Relaxed structures: Pd(001) on WO3(−101) (monoclinic tungsten trioxide structure)

The metal film is strained to fit the substrate, and the learned potential PET-MAD placed it. DFT then relaxed the substrate's upper half and the film's two nearest planes, with the rest of the film rigid.

The substrate's slab alone (48 O and 16 W atoms), relaxed in r2SCAN+rVV10:
64
Lattice="0 7.4324 0 -7.6194 0 0 0 0 35.1475" pbc="T T F"
O -3.549 0.102 5.5
O -3.116 3.643 5.501
W -3.421 0.087 7.182
W -3.199 3.783 7.18
O -3.081 5.615 7.352
O -3.531 1.896 7.521
O -1.636 0.184 7.977
O -1.534 3.516 8.002
O -4.948 3.947 8.006
O -5.064 7.19 8.013
O -5.478 1.789 9.605
O -7.039 3.962 9.605
O -7.199 7.053 9.626
O -1.716 5.498 9.701
W -5.035 3.512 9.832
W -1.616 7.284 9.821
W -1.115 3.585 9.886
W -5.47 7.227 9.907
O -3.351 0.192 10.033
O -1.067 1.796 10.076
O -3.28 3.38 10.058
O -4.997 5.517 10.191
O -5.512 0.277 11.705
O -5.533 3.433 11.713
O -1.157 3.978 11.703
O -1.172 7.16 11.707
O -3.254 0.377 13.228
O -3.35 3.509 13.229
O -5.001 5.64 13.18
O -1.046 1.931 13.272
W -1.131 0.159 13.502
W -5.446 3.93 13.497
W -4.968 0.213 13.574
W -1.663 3.876 13.569
O -7.166 4.099 13.807
O -1.753 5.649 13.765
O -7.056 7.221 13.807
O -5.424 1.924 13.858
O -1.62 0.246 15.372
O -1.612 3.457 15.368
O -4.917 3.981 15.368
O -4.887 7.159 15.361
O -5.429 1.796 16.89
O -1.737 5.507 17.011
O -7.13 7.08 17.025
O -7.063 3.913 17.05
W -4.946 3.501 17.169
W -5.374 7.218 17.242
W -1.676 7.294 17.193
W -1.178 3.562 17.253
O -1.07 1.778 17.365
O -3.216 3.321 17.441
O -3.371 0.252 17.462
O -4.922 5.501 17.462
O -5.455 0.223 19.069
O -5.348 3.477 19.061
O -1.163 3.893 19.1
O -1.256 7.236 19.074
O -6.886 5.61 19.554
O -7.324 1.896 19.709
W -7.206 0.066 19.891
W -6.997 3.8 19.889
O -6.876 3.81 21.57
O -7.282 7.368 21.571

The strained film alone (32 Pd atoms), relaxed in r2SCAN+rVV10:
32
Lattice="0 7.4324 0 -7.6194 0 0 0 0 35.1475" pbc="T T F"
Pd -4.128 0.84 23.415
Pd -0.318 0.84 23.415
Pd -6.032 2.698 23.415
Pd -2.223 2.698 23.415
Pd -4.128 4.556 23.415
Pd -0.318 4.556 23.415
Pd -6.032 6.414 23.415
Pd -2.223 6.414 23.415
Pd -6.032 0.84 25.441
Pd -2.222 0.84 25.441
Pd -4.127 2.698 25.441
Pd -0.317 2.698 25.441
Pd -6.032 4.556 25.441
Pd -2.222 4.556 25.441
Pd -4.127 6.414 25.441
Pd -0.317 6.414 25.441
Pd -4.126 0.841 27.476
Pd -0.316 0.841 27.476
Pd -6.03 2.699 27.476
Pd -2.221 2.699 27.476
Pd -4.126 4.557 27.476
Pd -0.316 4.557 27.476
Pd -6.03 6.415 27.476
Pd -2.221 6.415 27.476
Pd -6.03 0.841 29.422
Pd -2.221 0.841 29.422
Pd -4.126 2.699 29.422
Pd -0.316 2.699 29.422
Pd -6.03 4.557 29.422
Pd -2.221 4.557 29.422
Pd -4.126 6.415 29.422
Pd -0.316 6.415 29.422
